Relaxed surfaces of PbAs2O6 (P-31m)

Miller indices refer to the conventional cell with roughly a = 4.9 Å, c = 5.5 Å. A slab's termination, or an adsorbate's site, needn't be the most stable one. Unless it was free, the lattice is the bulk crystal's, which may come from another functional.

A (0001) slab (12 As, 36 O and 6 Pb atoms), relaxed in r2SCAN:
54
Lattice="4.8892 0 0 0 8.4683 0 0 0 31.003" pbc="T T F"
Pb 4.883 0 7.632
O 1.846 0 8.916
O 1.501 2.583 8.934
O 1.501 5.885 8.934
O 3.959 1.573 8.951
O 4.304 4.234 8.969
O 3.959 6.896 8.951
As 2.417 1.448 9.993
As 0.023 2.86 9.957
As 0.023 5.608 9.957
As 2.417 7.021 9.993
O 2.984 0 10.973
O 0.928 1.629 11.033
O 3.396 2.603 10.993
O 0.587 4.234 11.044
O 3.396 5.866 10.993
O 0.928 6.839 11.033
Pb 4.876 0 12.742
Pb 2.458 4.234 12.732
O 1.876 0 14.452
O 3.95 1.632 14.463
O 1.506 2.614 14.469
O 4.323 4.234 14.48
O 1.506 5.854 14.469
O 3.95 6.836 14.463
As 2.444 1.411 15.495
As 0.001 2.823 15.508
As 0.001 5.646 15.508
As 2.444 7.057 15.495
O 3.011 0 16.523
O 0.938 1.62 16.534
O 3.384 2.602 16.54
O 3.384 5.866 16.54
O 0.938 6.848 16.534
O 0.568 4.234 16.551
Pb 4.876 0 18.271
Pb 2.458 4.234 18.261
O 1.858 0 19.959
O 3.938 1.632 20.01
O 1.517 2.605 19.97
O 4.349 4.234 20.03
O 1.517 5.864 19.97
O 3.938 6.837 20.01
As 2.421 1.374 21.046
As 0.028 2.786 21.01
As 0.028 5.682 21.01
As 2.421 7.094 21.046
O 3.03 0 22.034
O 0.943 1.651 22.069
O 3.374 2.661 22.052
O 0.599 4.234 22.087
O 3.374 5.807 22.052
O 0.943 6.817 22.069
Pb 2.451 4.234 23.371

A (0001) slab (6 As, 18 O and 3 Pb atoms), relaxed in r2SCAN with the first 9 atoms held:
27
Lattice="4.8892 0 0 -2.4446 4.2341 0 0 0 29.2746" pbc="T T F"
O 1.878 0 12.738
O -0.939 1.626 12.738
O 1.506 2.608 12.738
As 2.445 1.411 13.773
As 0 2.823 13.773
O 3.012 0 14.809
O 0.939 1.626 14.809
O -1.506 2.608 14.809
Pb 0 0 16.537
O 1.825 0 7.451
O -0.913 1.581 7.451
O 1.532 2.653 7.451
As 2.445 1.411 8.343
As 0 2.823 8.343
O 2.989 0 9.503
O 0.95 1.646 9.503
O -1.494 2.588 9.503
Pb 0 0 10.771
O 1.875 0 18.535
O -0.938 1.624 18.535
O 1.507 2.61 18.535
As 2.445 1.411 19.523
As 0 2.823 19.523
O 3.057 0 20.599
O 0.916 1.586 20.599
O -1.529 2.648 20.599
Pb 0 0 22.124

A (10-11) slab (8 As, 24 O and 4 Pb atoms), relaxed in r2SCAN:
36
Lattice="4.8892 0 0 2.4446 6.963 0 0 0 26.6061" pbc="T T F"
O 3.906 0.73 7.394
O 2.721 3.125 7.362
O 1.496 0.115 7.952
As 2.468 1.63 8.076
Pb 4.809 4.357 8.174
As 4.874 0.589 8.88
O 0.855 2.213 8.855
O 6.795 5.786 9.225
O 3.361 1.485 9.599
O 4.012 4.688 10.474
O 0.632 0.362 10.574
As 2.488 5.644 10.957
O 1.558 4.085 11.322
Pb 2.387 1.733 11.802
O 5.879 6.324 11.797
As 4.94 4.789 12.114
O 3.432 5.717 12.522
O 4.342 3.16 12.683
O 5.437 4.855 13.923
O 1.457 2.299 14.084
As 4.838 3.227 14.492
O 3.899 1.691 14.809
Pb 2.502 6.283 14.804
O 3.331 3.93 15.284
As 2.401 2.371 15.649
O 1.813 0.69 16.032
O 5.766 3.327 16.132
O 6.417 6.53 17.008
O 2.983 2.229 17.381
As 2.46 0.463 17.726
O 4.034 5.802 17.752
Pb 4.97 3.659 18.432
As 2.422 6.385 18.53
O 0.949 0.938 18.654
O 3.428 0.322 19.212
O 2.168 4.89 19.244

A (11-22) slab (12 As, 36 O and 6 Pb atoms), relaxed in r2SCAN:
54
Lattice="7.3796 0 0 0 8.4683 0 0 0 24.0981" pbc="T T F"
O 4.211 0 7.033
O 2.151 2.362 7.332
O 2.151 6.106 7.332
O 4.897 2.452 7.536
O 4.897 6.016 7.536
Pb 0.062 0 7.662
As 3.418 1.41 7.848
As 3.418 7.059 7.848
O 2.297 0 8.428
Pb 1.663 4.234 8.919
O 6.462 4.234 8.891
As 5.336 2.825 9.243
As 5.336 5.644 9.243
O 6.746 1.582 9.262
O 6.746 6.886 9.262
O 3.898 1.648 9.528
O 4.182 4.234 9.546
O 3.898 6.82 9.528
O 0.742 0 10.893
O 5.644 2.649 11.041
O 5.644 5.819 11.041
As 6.973 1.408 11.137
O 0.977 2.603 11.142
O 0.977 5.866 11.142
As 6.973 7.06 11.137
Pb 3.22 0 11.301
O 5.811 0 11.331
O 2.287 4.234 12.767
Pb 4.878 4.234 12.798
O 7.121 1.632 12.956
As 1.125 2.826 12.961
As 1.125 5.642 12.961
O 7.121 6.837 12.956
O 2.454 1.585 13.057
O 2.454 6.884 13.057
O 7.355 4.234 13.205
O 3.916 0 14.552
O 4.2 2.586 14.57
O 4.2 5.882 14.57
O 1.352 2.652 14.836
O 1.352 5.817 14.836
As 2.762 1.409 14.855
As 2.762 7.059 14.855
O 1.636 0 15.207
Pb 6.435 0 15.179
O 5.801 4.234 15.67
As 4.68 2.825 16.25
As 4.68 5.644 16.25
Pb 0.656 4.234 16.436
O 3.201 1.782 16.562
O 3.201 6.686 16.562
O 5.947 1.872 16.766
O 5.947 6.596 16.766
O 3.887 4.234 17.065

A (10-12) slab (20 As, 60 O and 10 Pb atoms), relaxed in r2SCAN:
90
Lattice="9.7783 0 0 0 10.1127 0 0 0 25.9921" pbc="T T F"
Pb 9.746 0.536 7.478
O 1.545 3.431 7.544
O 6.469 3.537 7.553
O 4 2.674 7.85
O 8.913 2.65 7.877
O 4.944 5.688 8.098
O 0.289 5.708 8.182
As 4.96 4.042 8.418
As 0.121 4.089 8.489
O 1.876 1.039 8.615
O 6.868 1.098 8.611
As 2.523 2.802 8.914
As 7.359 2.827 8.938
Pb 2.787 6.555 9.215
O 3.951 9.604 9.431
O 8.884 9.716 9.4
O 3.4 4.276 9.526
O 8.332 4.29 9.456
Pb 7.362 6.562 9.597
O 1.004 3.417 9.863
O 5.888 3.525 9.851
O 1.504 8.82 9.948
O 6.44 8.858 9.962
As 2.494 0.239 10.207
As 7.33 0.339 10.201
O 3.111 1.939 10.391
O 7.967 2.031 10.477
O 4.364 7.418 10.888
O 9.191 7.467 10.91
As 4.909 9.203 10.928
As 0.043 9.212 10.969
O 0.981 0.65 11.197
O 5.835 0.666 11.194
O 3.409 9.89 11.721
O 8.302 9.918 11.67
O 6.426 6.124 11.837
O 1.517 6.14 11.867
Pb 4.821 2.977 11.99
Pb 9.755 2.963 12.027
O 8.846 5.305 12.442
O 3.963 5.299 12.46
As 0.006 6.876 12.578
As 4.895 6.875 12.59
O 0.583 8.614 12.619
O 5.479 8.605 12.594
O 1.854 4.005 13.398
O 6.751 3.996 13.373
As 2.438 5.735 13.402
As 7.328 5.734 13.414
O 3.37 7.311 13.532
O 8.266 7.305 13.55
Pb 2.512 9.633 14.002
Pb 7.357 9.647 13.965
O 5.816 6.47 14.125
O 0.907 6.486 14.155
O 3.925 2.72 14.271
O 8.81 2.692 14.322
O 1.498 1.832 14.798
O 6.353 1.847 14.795
As 7.291 3.398 15.023
As 2.425 3.407 15.064
O 7.921 5.143 15.082
O 2.97 5.192 15.104
O 9.145 0.466 15.515
O 4.222 0.558 15.601
As 0.003 2.158 15.791
As 4.839 2.258 15.785
O 0.894 3.752 16.03
O 5.83 3.79 16.044
O 1.446 9.085 16.141
O 6.33 9.193 16.129
Pb 9.75 6.048 16.395
O 3.934 8.334 16.466
O 8.78 8.32 16.536
O 8.228 2.894 16.592
O 3.383 3.006 16.561
Pb 4.546 6.055 16.778
As 4.811 9.808 17.078
As 9.753 9.783 17.054
O 0.466 1.399 17.381
O 5.458 1.458 17.377
As 7.212 8.521 17.503
As 2.374 8.568 17.574
O 7.044 6.902 17.81
O 2.39 6.922 17.894
O 3.334 9.936 18.142
O 8.199 9.96 18.115
O 0.865 9.073 18.44
O 5.789 9.179 18.448
Pb 7.366 1.961 18.514
